Relaxed structures from a DFT study of Hf on Si's site next to P on Si's site in SiO2 (P3221)

They can include metastable forms, forms that only their symmetry keeps from distorting, and reference structures, such as a clean host or a free molecule. Many lattices were held, and may come from another functional. Learned potentials proposed many of the starting structures, and made any amorphous part.

A supercell with the defect (1 Hf, 48 O, 1 P and 22 Si atoms, charge +1), relaxed in r2SCAN:
72
Lattice="0 -8.5203 -5.416 0 8.5203 -5.416 9.8384 0 -5.416" pbc="T T T"
Si 8.925 1.964 -14.311
O 8.248 0.584 -13.809
O 6.32 -1.115 -13.294
O 8.91 3.004 -13.084
Si 9.712 -4.325 -12.611
Si 7.287 -0.004 -12.638
Si 9.808 4.236 -12.572
O 8.741 -3.177 -12.039
O 6.374 1.148 -11.98
O 8.796 5.378 -12.035
O 8.188 -0.664 -11.468
O 5.728 3.637 -11.473
O 3.131 -0.569 -11.362
Si 8.692 -2.072 -10.866
Si 8.701 6.484 -10.881
Si 3.68 -1.987 -10.838
Si 6.265 2.263 -10.822
O 2.891 2.502 -10.297
O 5.163 -1.792 -10.204
O 8.072 -5.924 -10.114
O 7.72 2.499 -10.146
O 7.647 -2.629 -9.757
O 7.617 6.092 -9.775
O 2.728 -2.559 -9.665
O 5.292 1.756 -9.633
O 0.566 1.731 -9.489
Si 6.2 -2.383 -9.133
Si 3.805 2.015 -9.054
Si 6.172 6.377 -9.109
Si 1.276 -2.284 -9.02
Si 8.745 1.97 -9.037
O 5.532 4.998 -8.586
O 8.228 0.474 -8.481
O 0.749 -3.68 -8.392
O 5.655 -3.702 -8.403
O 3.249 0.644 -8.411
O 6.441 -1.233 -7.948
O 1.348 -1.13 -7.889
O 3.835 3.144 -7.885
O 3.728 -5.386 -7.762
O 8.786 2.981 -7.778
P 7.319 -0.118 -7.386
Si 4.658 4.431 -7.352
Si 2.274 0.042 -7.269
Si 4.735 -4.269 -7.176
O 6.401 0.954 -6.841
O 3.679 5.536 -6.7
O 1.363 1.209 -6.618
O 1.257 -7.384 -6.54
O 3.877 -3.063 -6.548
O 8.209 -0.644 -6.243
O 5.678 3.995 -6.177
O 3.187 -0.562 -6.086
O 0.806 -4.883 -6.001
O 0.894 3.717 -5.937
Si 1.375 -6.261 -5.378
Si 3.751 -1.91 -5.421
Si 1.371 2.269 -5.396
Hf 6.327 2.36 -5.425
O 5.214 -1.534 -4.84
O 0.277 6.768 -4.775
O 0.283 -1.846 -4.749
O 2.833 2.44 -4.747
O 2.788 -2.423 -4.228
O 0.358 1.73 -4.243
O 5.224 1.731 -3.996
Si 1.316 -2.283 -3.583
Si 3.72 1.973 -3.474
O 0.87 -3.702 -2.946
O 3.149 0.593 -2.887
O 1.293 -1.175 -2.398
Si 2.205 -0.017 -1.736

A supercell with the defect (1 Hf, 48 O, 1 P and 22 Si atoms, charge +1), relaxed in HSE06:
72
Lattice="0 -8.5203 -5.416 0 8.5203 -5.416 9.8384 0 -5.416" pbc="T T T"
Si 8.918 1.97 -14.312
O 8.249 0.595 -13.798
O 6.331 -1.108 -13.301
O 8.918 3.014 -13.092
Si 9.717 -4.323 -12.614
Si 7.293 -0.005 -12.636
Si 9.817 4.236 -12.573
O 8.748 -3.185 -12.03
O 6.381 1.136 -11.968
O 8.809 5.371 -12.022
O 8.193 -0.676 -11.475
O 5.733 3.625 -11.483
O 3.135 -0.579 -11.37
Si 8.687 -2.078 -10.865
Si 8.699 6.48 -10.88
Si 3.678 -1.992 -10.838
Si 6.261 2.257 -10.822
O 2.877 2.502 -10.29
O 5.151 -1.795 -10.192
O 8.051 -5.928 -10.103
O 7.706 2.5 -10.137
O 7.634 -2.63 -9.768
O 7.603 6.095 -9.789
O 2.714 -2.559 -9.678
O 5.279 1.757 -9.643
O 0.549 1.733 -9.501
Si 6.197 -2.379 -9.132
Si 3.801 2.022 -9.057
Si 6.171 6.382 -9.107
Si 1.274 -2.276 -9.02
Si 8.741 1.976 -9.039
O 5.543 5.006 -8.572
O 8.229 0.487 -8.474
O 0.752 -3.667 -8.385
O 5.661 -3.692 -8.393
O 3.253 0.657 -8.404
O 6.449 -1.226 -7.96
O 1.363 -1.124 -7.895
O 3.84 3.155 -7.898
O 3.737 -5.376 -7.769
O 8.794 2.991 -7.79
P 7.325 -0.118 -7.387
Si 4.666 4.429 -7.351
Si 2.285 0.042 -7.27
Si 4.744 -4.269 -7.176
O 6.409 0.947 -6.833
O 3.692 5.53 -6.694
O 1.375 1.198 -6.608
O 1.262 -7.395 -6.532
O 3.892 -3.069 -6.538
O 8.215 -0.656 -6.256
O 5.672 3.973 -6.18
O 3.201 -0.572 -6.099
O 0.806 -4.895 -6.013
O 0.902 3.704 -5.948
Si 1.369 -6.267 -5.38
Si 3.752 -1.914 -5.422
Si 1.368 2.262 -5.397
Hf 6.319 2.349 -5.423
O 5.201 -1.534 -4.824
O 0.262 6.773 -4.76
O 0.268 -1.849 -4.736
O 2.819 2.44 -4.734
O 0.343 1.729 -4.257
O 2.774 -2.421 -4.244
O 5.209 1.731 -4.005
Si 1.314 -2.279 -3.585
Si 3.715 1.979 -3.471
O 0.876 -3.691 -2.938
O 3.153 0.606 -2.875
O 1.305 -1.17 -2.406
Si 2.211 -0.018 -1.735

A supercell with the defect (1 Hf, 48 O, 1 P and 22 Si atoms, charge +1), relaxed in PBEsol:
72
Lattice="0 -8.5203 -5.416 0 8.5203 -5.416 9.8384 0 -5.416" pbc="T T T"
Si 8.923 1.96 -14.313
O 8.235 0.566 -13.834
O 6.301 -1.13 -13.275
O 8.896 2.988 -13.063
Si 9.701 -4.323 -12.611
Si 7.275 -0.002 -12.642
Si 9.8 4.235 -12.574
O 8.725 -3.159 -12.059
O 8.779 5.388 -12.052
O 6.354 1.163 -12
O 8.187 -0.638 -11.454
O 5.726 3.663 -11.458
O 3.128 -0.549 -11.345
Si 8.699 -2.059 -10.869
Si 8.708 6.487 -10.878
Si 3.684 -1.98 -10.835
Si 6.263 2.272 -10.823
O 2.9 2.52 -10.301
O 5.183 -1.775 -10.219
O 7.732 2.511 -10.16
O 8.078 -5.902 -10.119
O 7.64 6.078 -9.751
O 7.671 -2.632 -9.74
O 2.751 -2.569 -9.645
O 5.303 1.747 -9.62
O 0.574 1.715 -9.485
Si 6.206 -2.389 -9.136
Si 6.177 6.366 -9.107
Si 1.282 -2.293 -9.018
Si 3.805 2.01 -9.049
Si 8.745 1.967 -9.034
O 5.53 4.974 -8.599
O 8.225 0.458 -8.494
O 0.745 -3.704 -8.411
O 5.655 -3.724 -8.424
O 3.247 0.623 -8.423
O 6.424 -1.247 -7.927
O 1.334 -1.147 -7.867
O 3.826 3.127 -7.857
O 8.762 2.971 -7.758
O 3.716 -5.401 -7.748
P 7.311 -0.117 -7.381
Si 2.266 0.04 -7.265
Si 4.654 4.43 -7.346
Si 4.728 -4.269 -7.181
O 6.387 0.971 -6.848
O 3.663 5.548 -6.712
O 1.249 -7.366 -6.562
O 3.861 -3.047 -6.576
O 1.344 1.219 -6.631
O 8.207 -0.625 -6.222
O 5.679 4.015 -6.156
O 3.184 -0.54 -6.062
O 0.801 -4.861 -5.986
O 0.894 3.738 -5.923
Si 1.376 -6.254 -5.379
Si 3.757 -1.906 -5.422
Si 1.372 2.276 -5.396
Hf 6.333 2.37 -5.427
O 5.236 -1.532 -4.857
O 0.307 -1.832 -4.77
O 2.85 2.45 -4.763
O 0.301 6.777 -4.79
O 2.81 -2.439 -4.215
O 0.374 1.725 -4.224
O 5.242 1.726 -3.995
Si 1.323 -2.29 -3.586
Si 3.726 1.964 -3.479
O 0.865 -3.722 -2.966
O 3.155 0.568 -2.909
O 1.28 -1.188 -2.384
Si 2.202 -0.018 -1.739

A supercell with the defect (1 Hf, 48 O, 1 P and 22 Si atoms, charge +1), relaxed in RPBE:
72
Lattice="0 -8.5203 -5.416 0 8.5203 -5.416 9.8384 0 -5.416" pbc="T T T"
Si 8.911 1.958 -14.316
O 8.216 0.556 -13.851
O 6.284 -1.151 -13.256
O 8.866 2.988 -13.059
Si 9.697 -4.318 -12.617
Si 7.259 -0.003 -12.641
Si 9.784 4.238 -12.58
O 8.721 -3.137 -12.082
O 8.766 5.405 -12.06
O 6.326 1.165 -12.008
O 5.734 3.683 -11.46
O 8.189 -0.613 -11.446
O 3.138 -0.528 -11.341
Si 8.708 -2.044 -10.876
Si 8.714 6.495 -10.868
Si 3.698 -1.965 -10.836
Si 6.262 2.28 -10.827
O 2.9 2.533 -10.293
O 5.205 -1.751 -10.226
O 7.743 2.516 -10.175
O 8.083 -5.892 -10.132
O 7.694 -2.636 -9.735
O 7.666 6.058 -9.723
O 2.773 -2.569 -9.638
O 5.31 1.751 -9.613
O 0.571 1.709 -9.477
Si 6.218 -2.396 -9.141
Si 6.188 6.346 -9.1
Si 1.295 -2.297 -9.016
Si 3.805 2.006 -9.041
Si 8.744 1.966 -9.034
O 5.537 4.944 -8.607
O 5.657 -3.749 -8.453
O 8.224 0.444 -8.496
O 0.756 -3.722 -8.427
O 3.254 0.603 -8.427
O 6.421 -1.276 -7.9
O 1.334 -1.163 -7.844
O 8.743 2.975 -7.754
O 3.814 3.114 -7.83
O 3.702 -5.407 -7.74
P 7.298 -0.119 -7.373
Si 2.271 0.035 -7.255
Si 4.651 4.429 -7.341
Si 4.726 -4.268 -7.192
O 6.349 0.969 -6.871
O 3.66 5.562 -6.72
O 1.235 -7.362 -6.564
O 3.855 -3.033 -6.601
O 1.336 1.216 -6.631
O 8.195 -0.596 -6.186
O 5.68 4.036 -6.142
O 0.801 -4.844 -5.981
O 3.201 -0.522 -6.042
O 0.887 3.747 -5.927
Si 1.372 -6.247 -5.375
Si 3.769 -1.906 -5.424
Si 1.374 2.283 -5.397
Hf 6.323 2.37 -5.426
O 5.259 -1.543 -4.864
O 0.328 -1.811 -4.79
O 2.864 2.467 -4.776
O 0.318 6.791 -4.794
O 2.822 -2.456 -4.213
O 0.385 1.722 -4.211
O 5.246 1.702 -3.978
Si 1.326 -2.294 -3.593
Si 3.723 1.959 -3.481
O 0.851 -3.734 -2.986
O 3.14 0.555 -2.927
O 1.27 -1.2 -2.375
Si 2.194 -0.017 -1.739
